Relaxed point defects in Bi2SO6 (C2/c)

Each is one defect in a periodic cell, named by the atoms that it adds and removes. Nearby atoms may have rearranged, and its site needn't be the most stable one. Unless it was free, the lattice is the bulk crystal's, which may come from another functional.

Ge in place of one Bi atom (Bi19GeO60S10, charge -1), loosely relaxed in r2SCAN:
90
Lattice="-7.1134 6.3441 -0.0116 -4.7527 -6.3441 -7.8548 -2.3607 -8.4588 7.8432" pbc="T T T"
O -5.24 -5.241 -7.106
O -8.653 -1.94 -6.803
O -6.57 -3.569 -6.062
S -5.369 -4.417 -5.901
O -11.251 -1.558 -5.635
O -9.163 -4.136 -4.874
O -9.191 0.026 -4.919
O -5.646 -9.523 -4.74
O -5.55 -5.307 -4.732
Bi -8.151 -6.364 -4.595
Bi -8.071 -2.197 -4.532
Bi -3.77 -6.333 -3.273
Bi -10.856 -4.225 -3.26
Bi -3.721 -2.079 -3.268
O -6.281 -7.375 -3.155
O -6.189 -3.164 -3.114
O -6.197 1.065 -3.133
O -9.828 -6.398 -3.025
O -2.756 -4.354 -2.998
O -9.797 -2.242 -2.951
O -7.684 -9.095 -2.267
O -7.702 -4.811 -2.253
O -7.726 3.518 -2.327
O -7.69 -0.579 -2.236
S -6.525 -12.46 -2.005
S -6.509 -8.251 -1.988
S -6.489 -4.037 -1.957
S -6.47 0.204 -1.968
O -12.394 -6.865 -1.82
O -5.299 -9.05 -1.728
O -5.319 -4.893 -1.684
O -5.296 -0.649 -1.696
O -10.183 -8.49 -1.101
O -10.359 -4.307 -1.006
O -3.218 -2.242 -0.99
O -10.36 -0.131 -0.985
O -6.764 -11.602 -0.831
O -6.771 -7.406 -0.806
O -6.728 -3.18 -0.776
O -6.698 1.063 -0.785
Bi -9.302 -10.447 -0.691
Bi -2.193 -4.223 -0.697
Bi -9.302 -2.116 -0.671
Bi -9.335 -6.361 -0.606
Bi -2.167 0.063 -0.643
Bi -4.917 -6.379 0.645
Bi -12.017 -4.255 0.649
Bi -4.932 2.072 0.643
Bi -4.921 -2.155 0.655
O -7.485 -9.522 0.763
O -7.47 -5.321 0.77
O -7.411 -1.077 0.774
O -7.477 3.133 0.761
O -3.874 -8.376 0.935
O -3.87 -4.146 0.903
Ge -12.057 -8.794 1.025
O -10.834 -6.061 1.026
O -3.896 0.116 0.973
O -1.773 -1.48 1.648
O -8.915 0.585 1.631
O -8.893 -7.826 1.686
O -8.851 -3.572 1.663
S -7.706 -8.666 1.944
S -7.697 -4.445 1.939
S -7.703 -0.203 1.931
S -7.726 4.004 1.926
O -6.511 -12.076 2.157
O -6.496 -7.866 2.2
O -6.466 -3.678 2.211
O -6.53 0.649 2.205
O -4.413 -6.243 2.952
O -11.495 -4.134 2.967
O -4.418 -2.004 2.954
O -7.954 -9.527 3.117
O -7.99 -5.297 3.113
O -7.956 -1.048 3.114
Bi -10.476 -6.375 3.221
Bi -3.381 -4.259 3.269
Bi -10.464 -2.131 3.268
Bi -6.1 -6.31 4.587
Bi -6.127 -2.034 4.628
O -1.619 -5.242 4.659
O -8.708 -3.161 4.681
O -5.045 -8.534 4.854
O -5.027 -4.346 4.892
O -2.947 -6.983 5.618
S -8.97 -4.023 5.862
O -7.728 -4.766 6.171
O -5.638 -6.426 6.868
O -9.353 -3.187 6.998

Ge in place of one Bi atom (Bi19GeO60S10, charge +1), loosely relaxed in r2SCAN:
90
Lattice="-7.1134 6.3441 -0.0116 -4.7527 -6.3441 -7.8548 -2.3607 -8.4588 7.8432" pbc="T T T"
O -5.212 -5.275 -7.106
O -8.414 -1.712 -6.789
O -6.578 -3.588 -6.099
S -5.375 -4.441 -5.91
O -11.325 -1.606 -5.552
O -8.993 0.173 -5.063
O -9.198 -4.137 -4.895
O -5.775 -9.581 -4.745
Bi -8.149 -6.372 -4.659
O -5.596 -5.307 -4.727
Bi -8.099 -2.224 -4.549
Bi -3.811 -6.327 -3.327
Bi -10.943 -4.176 -3.324
Bi -3.752 -2.072 -3.221
O -6.121 -7.387 -3.11
O -6.237 -3.146 -3.149
O -6.281 1.069 -3.132
O -9.861 -6.41 -3.013
O -9.878 -2.228 -2.96
O -9.815 2.005 -3.001
O -7.741 -8.964 -2.304
O -7.7 -4.828 -2.288
O -7.727 3.555 -2.311
O -7.728 -0.584 -2.181
S -6.571 -12.49 -2.019
S -6.493 -8.256 -1.972
S -6.493 -4.027 -1.991
S -6.505 0.201 -1.959
O -12.443 -6.881 -1.822
O -5.306 -4.871 -1.754
O -5.38 -9.176 -1.668
O -5.311 -0.638 -1.737
O -10.374 -4.328 -1.011
O -3.217 -2.257 -0.981
O -10.458 -0.172 -1.039
O -6.829 -11.623 -0.842
O -10.259 -8.448 -0.764
O -6.735 -7.395 -0.79
Bi -9.219 -6.229 -0.816
O -6.738 -3.199 -0.799
O -6.681 1.062 -0.761
Bi -9.275 -10.619 -0.711
Bi -9.388 -2.109 -0.696
Bi -2.21 -4.199 -0.638
Bi -2.103 0.041 -0.637
Bi -4.961 -6.395 0.619
Bi -12.085 -4.319 0.608
Bi -4.955 -2.164 0.64
Bi -4.997 2.057 0.639
O -7.339 -9.581 0.787
O -7.386 -5.309 0.801
O -7.397 -1.096 0.788
O -7.555 3.152 0.768
O -3.991 -8.442 0.916
O -10.9 -6.448 0.884
O -3.887 -4.145 0.922
Ge -10.8 -8.319 1.013
O -3.954 0.137 0.967
O -8.889 -7.918 1.587
O -8.901 -3.677 1.686
O -1.84 -1.469 1.684
O -8.948 0.486 1.687
S -7.671 -8.737 1.945
S -7.679 -0.221 1.935
S -7.679 -4.45 1.967
S -7.783 4.004 1.963
O -6.526 -12.095 2.172
O -6.509 -3.589 2.249
O -6.549 0.702 2.169
O -6.569 -7.83 2.25
O -4.425 -10.49 2.932
O -4.53 -1.949 2.94
O -4.457 -6.263 2.982
O -8.001 -9.561 3.109
O -7.903 -5.313 3.15
O -7.834 -1.06 3.154
Bi -3.399 -8.485 3.259
Bi -3.412 -4.272 3.259
Bi -10.473 -6.202 3.424
Bi -6.18 -2.039 4.543
Bi -6.111 -6.295 4.593
O -1.685 -5.271 4.643
O -8.681 -3.149 4.678
O -5.037 -8.574 4.844
O -5.074 -4.335 4.912
O -3.002 -7.007 5.624
S -8.945 -3.99 5.874
O -7.734 -4.765 6.198
O -5.591 -6.376 6.939
O -9.341 -3.153 6.998

Ge in place of one Bi atom (Bi19GeO60S10, atomic moments summing to 0.8 μB), loosely relaxed in r2SCAN:
90
Lattice="-7.1134 6.3441 -0.0116 -4.7527 -6.3441 -7.8548 -2.3607 -8.4588 7.8432" pbc="T T T"
O -5.21 -5.261 -7.108
O -8.542 -1.803 -6.831
O -6.571 -3.567 -6.109
S -5.375 -4.427 -5.915
O -11.318 -1.601 -5.561
O -9.096 0.12 -5.08
O -9.171 -4.117 -4.874
O -5.753 -9.581 -4.737
O -5.593 -5.295 -4.737
Bi -8.152 -6.37 -4.624
Bi -8.083 -2.171 -4.581
Bi -3.781 -6.325 -3.337
Bi -10.886 -4.188 -3.293
Bi -3.734 -2.086 -3.271
O -6.211 -7.382 -3.134
O -6.251 -3.151 -3.146
O -6.248 1.07 -3.142
O -9.845 -6.43 -2.974
O -9.83 -2.219 -2.962
O -9.787 1.965 -3.049
O -7.724 3.541 -2.331
O -7.751 -8.991 -2.245
O -7.702 -4.833 -2.249
O -7.709 -0.576 -2.206
S -6.566 -12.482 -2.007
S -6.509 -8.243 -1.97
S -6.496 -4.029 -1.982
S -6.483 0.204 -1.971
O -12.451 -6.903 -1.81
O -5.361 -9.129 -1.7
O -5.299 -4.861 -1.743
O -5.298 -0.641 -1.731
O -10.356 -4.34 -0.99
O -3.209 -2.254 -0.994
O -10.414 -0.154 -1.032
O -6.8 -11.616 -0.828
O -10.354 -8.476 -0.783
O -6.728 -7.38 -0.788
O -6.727 -3.183 -0.794
O -6.672 1.065 -0.777
Bi -9.282 -10.545 -0.655
Bi -9.274 -6.309 -0.691
Bi -2.192 -4.209 -0.675
Bi -9.352 -2.096 -0.683
Bi -2.129 0.052 -0.634
Bi -4.93 -6.404 0.636
Bi -12.079 -4.336 0.621
Bi -4.929 -2.167 0.639
Bi -4.955 2.079 0.645
O -7.35 -9.546 0.789
Ge -11.485 -8.453 0.817
O -7.417 -5.31 0.794
O -7.389 -1.086 0.788
O -7.543 3.142 0.774
O -3.92 -8.403 0.923
O -10.979 -6.393 0.905
O -3.851 -4.137 0.929
O -3.93 0.129 0.974
O -8.832 -7.866 1.654
O -8.881 -3.644 1.697
O -1.832 -1.478 1.684
O -8.928 0.516 1.679
S -7.677 -0.216 1.944
S -7.643 -8.679 1.954
S -7.672 -4.445 1.964
S -7.776 3.997 1.965
O -6.521 -12.086 2.164
O -6.483 -3.609 2.228
O -6.533 0.682 2.199
O -6.462 -7.848 2.251
O -11.508 -4.168 2.915
O -4.429 -6.238 2.986
O -4.499 -1.966 2.954
O -7.919 -9.539 3.125
O -7.903 -5.301 3.149
O -7.864 -1.067 3.145
Bi -3.385 -8.501 3.25
Bi -10.456 -6.335 3.276
Bi -3.4 -4.261 3.273
Bi -6.087 -6.286 4.588
Bi -6.171 -2.039 4.577
O -1.649 -5.265 4.662
O -8.687 -3.148 4.682
O -5.029 -8.585 4.853
O -5.07 -4.309 4.937
O -3.004 -6.982 5.625
S -8.962 -4.003 5.869
O -7.736 -4.761 6.194
O -5.59 -6.369 6.927
O -9.352 -3.161 6.998
